Relaxed structures from a DFT study of interstitial C at the coincidence interface of C54 TiSi2(001) with Ti-terminated TiN(111)

They can include metastable forms and reference structures, such as a clean host or a free molecule. Learned potentials proposed many of the starting structures, and made any amorphous part.

A slab (N57Si84Ti118, net moment 10.7 μB), relaxed in r2SCAN with the first 59 atoms held:
259
Lattice="11.873 4.1324 0 2.3153 12.3972 0 0 0 33.44" pbc="T T F"
N 5.993 2.881 12.629
N 10.833 10.036 12.637
N 9.554 12.662 12.638
N 11.152 15.067 12.637
N 1.489 0.721 12.671
N 3.136 3.07 12.661
N 10.489 5.062 12.72
N 7.623 5.269 12.656
N 4.684 5.479 12.679
N 1.853 5.725 12.714
N 12.097 7.457 12.729
N 9.222 7.666 12.7
N 6.315 7.886 12.724
N 3.45 8.088 12.681
N 7.937 10.29 12.687
N 5.061 10.464 12.736
N 2.166 10.709 12.698
N 12.441 12.46 12.67
N 6.671 12.865 12.661
Ti 6.109 4.567 13.722
Ti 10.93 11.698 13.731
Ti 4.564 2.109 13.843
Ti 7.717 6.919 13.849
Ti 9.324 9.356 13.83
Ti 5.141 12.143 13.834
Ti 1.655 2.391 13.873
Ti 8.968 4.285 13.901
Ti 3.227 4.673 13.916
Ti 4.81 7.104 13.888
Ti 1.941 7.447 13.91
Ti 12.232 9.164 13.885
Ti 3.497 9.743 13.884
Ti 8.077 11.992 13.892
Ti 2.341 12.381 13.874
Ti 12.467 14.15 13.855
Ti 9.672 14.332 13.866
Ti 10.572 6.721 13.986
Ti 6.492 9.552 13.988
Si 6.182 6.657 16.047
Si 10.833 9.557 16.049
Si 13.532 13.508 16.039
Si 8.488 13.602 16.032
Si 1.203 1.204 16.094
Si 3.486 2.709 16.054
Si 8.522 5.519 16.061
Si 8.543 10.79 16.062
Si 3.856 11.013 16.078
Si 10.798 15.091 16.07
Ti 6.071 3.892 16.218
Si 3.765 5.577 16.19
Si 1.316 6.602 16.196
Ti 10.915 12.4 16.217
Ti 1.279 3.96 16.28
Ti 10.782 3.991 16.3
Ti 3.899 8.213 16.301
Ti 8.494 8.15 16.286
Ti 6.212 12.269 16.264
Si 6.184 9.599 16.443
Si 10.831 6.714 16.457
Ti 4.488 2.155 6.504
Ti 1.608 2.373 6.511
Ti 8.991 4.333 6.507
Ti 6.106 4.551 6.503
Ti 3.222 4.767 6.507
Ti 10.603 6.722 6.513
Ti 7.722 6.941 6.51
Ti 4.84 7.161 6.512
Ti 1.958 7.377 6.51
Ti 12.215 9.114 6.511
Ti 9.335 9.328 6.511
Ti 6.455 9.548 6.514
Ti 3.575 9.77 6.515
Ti 10.95 11.723 6.502
Ti 8.069 11.939 6.505
Ti 5.189 12.158 6.512
Ti 2.312 12.38 6.511
Ti 12.569 14.12 6.505
Ti 9.687 14.336 6.499
N 2.988 1.429 7.669
N 7.487 3.607 7.662
N 4.602 3.824 7.663
N 1.723 4.041 7.671
N 11.983 5.781 7.675
N 9.105 5.998 7.674
N 6.219 6.217 7.67
N 3.337 6.436 7.67
N 10.717 8.386 7.674
N 7.835 8.604 7.674
N 4.955 8.823 7.676
N 2.077 9.044 7.672
N 12.332 10.782 7.669
N 9.449 10.995 7.667
N 6.569 11.213 7.671
N 3.691 11.435 7.677
N 11.066 13.393 7.661
N 8.183 13.608 7.662
N 12.685 15.787 7.67
Ti 1.488 0.704 8.904
Ti 5.984 2.88 8.884
Ti 3.102 3.097 8.897
Ti 10.485 5.057 8.91
Ti 7.602 5.276 8.893
Ti 4.717 5.49 8.892
Ti 1.841 5.707 8.904
Ti 12.099 7.447 8.909
Ti 9.216 7.665 8.908
Ti 6.334 7.882 8.91
Ti 3.455 8.1 8.91
Ti 10.832 10.054 8.895
Ti 7.947 10.27 8.903
Ti 5.069 10.488 8.909
Ti 2.19 10.711 8.903
Ti 12.447 12.45 8.89
Ti 9.564 12.664 8.885
Ti 6.682 12.879 8.895
Ti 11.183 15.062 8.893
N 4.486 2.15 10.164
N 1.604 2.374 10.188
N 8.989 4.336 10.173
N 6.1 4.553 10.16
N 3.214 4.766 10.177
N 10.604 6.72 10.19
N 7.723 6.94 10.186
N 4.831 7.161 10.185
N 1.955 7.378 10.178
N 12.216 9.111 10.184
N 9.33 9.321 10.183
N 6.448 9.542 10.194
N 3.571 9.765 10.191
N 10.947 11.72 10.165
N 8.058 11.936 10.171
N 5.184 12.153 10.183
N 12.565 14.125 10.172
N 9.678 14.332 10.156
N 14.18 16.515 10.19
Ti 7.493 3.609 11.425
Ti 4.593 3.826 11.432
Ti 6.208 6.224 11.443
Ti 12.336 10.777 11.444
Ti 9.438 10.984 11.431
Ti 11.062 13.397 11.428
Ti 8.186 13.605 11.437
Ti 2.983 1.427 11.451
Ti 1.724 4.044 11.482
Ti 11.985 5.787 11.489
Ti 9.107 5.997 11.475
Ti 3.337 6.426 11.472
Ti 10.722 8.378 11.473
Ti 7.82 8.6 11.484
Ti 4.952 8.829 11.498
Ti 2.057 9.044 11.457
Ti 6.563 11.204 11.478
Ti 3.681 11.436 11.461
Ti 12.684 15.79 11.473
Ti 4.931 1.941 18.237
Ti 12.068 14.342 18.235
Si 7.368 3.344 18.291
Si 2.593 3.355 18.337
Si 4.874 4.688 18.311
Ti 7.313 6.075 18.32
Si 2.537 8.792 18.337
Ti 9.691 10.207 18.313
Si 2.576 11.587 18.323
Si 12.116 11.599 18.306
Si 9.62 12.947 18.287
Si 4.858 12.963 18.304
Si 9.642 4.726 18.381
Ti 2.558 6.073 18.39
Ti 12.094 6.056 18.425
Si 4.994 7.456 18.408
Si 9.687 7.473 18.43
Si 7.311 8.81 18.423
Si 12.009 8.814 18.394
Ti 4.899 10.227 18.409
Si 7.352 11.555 18.36
Si 4.991 3.321 20.437
Si 7.244 12.958 20.439
Si 12.007 12.963 20.43
Ti 9.65 14.342 20.438
Si 12.061 15.72 20.443
Si 0.169 0.519 20.509
Ti 2.568 1.947 20.477
Si 2.531 4.68 20.504
Si 7.273 4.664 20.469
Ti 4.936 6.052 20.504
Ti 9.685 6.07 20.526
Si 7.34 7.445 20.518
Si 2.592 7.467 20.5
Si 12.094 7.477 20.514
Si 4.904 8.806 20.511
Si 9.654 8.839 20.515
Ti 2.555 10.2 20.478
Ti 7.312 10.212 20.518
Ti 12.065 10.227 20.489
Si 4.956 11.632 20.499
Si 9.721 11.622 20.455
Si 1.367 2.631 22.645
Si 6.12 2.624 22.595
Ti 3.775 4.009 22.605
Ti 8.533 4.014 22.595
Si 1.411 5.392 22.632
Si 6.184 5.389 22.612
Si 10.941 5.406 22.603
Si 3.706 6.761 22.62
Ti 6.116 8.135 22.632
Ti 10.875 8.143 22.631
Si 3.759 9.521 22.636
Si 6.059 10.88 22.599
Si 10.814 10.876 22.579
Ti 3.722 12.275 22.631
Ti 8.471 12.272 22.591
Ti 13.215 12.273 22.599
Si 6.132 13.665 22.573
Si 10.875 13.661 22.557
Si 13.189 15.023 22.575
Si 8.47 6.758 22.656
Si 8.516 9.516 22.656
Si 3.795 2.597 24.717
Ti 10.919 4.014 24.717
Si 3.77 5.397 24.739
Si 10.909 6.734 24.745
Si 6.085 9.556 24.742
Si 10.845 9.553 24.737
Ti 6.097 12.277 24.712
Ti 10.838 12.268 24.701
Si 8.534 13.661 24.736
Si 13.234 13.689 24.715
Si 10.83 14.988 24.707
Si 1.471 1.255 24.773
Ti 1.391 4.02 24.838
Ti 6.156 4.012 24.788
Si 8.584 5.368 24.761
Si 6.113 6.74 24.751
Si 1.298 6.776 24.751
Ti 3.723 8.128 24.811
Si 3.666 10.884 24.772
Si 8.41 10.906 24.757
Ti 8.489 8.133 24.852
Si 7.512 3.31 26.827
Ti 2.509 6.077 26.832
Ti 7.378 6.07 26.844
Si 2.356 8.854 26.838
Ti 5.053 1.961 26.87
Si 2.787 3.194 26.858
Si 9.762 4.65 26.919
Si 4.795 4.763 26.89
Ti 12.171 6.093 26.878
Si 9.899 7.331 26.883
Si 5.098 7.367 26.898
Si 7.097 8.951 26.878
Si 11.864 8.963 26.881
Ti 4.836 10.197 26.895
Ti 9.582 10.191 26.867
Si 11.986 11.626 26.91
Si 2.5 11.654 26.907
Si 7.225 11.662 26.922
Si 4.988 12.893 26.931
Si 9.679 12.892 26.878
Ti 12.025 14.336 26.892
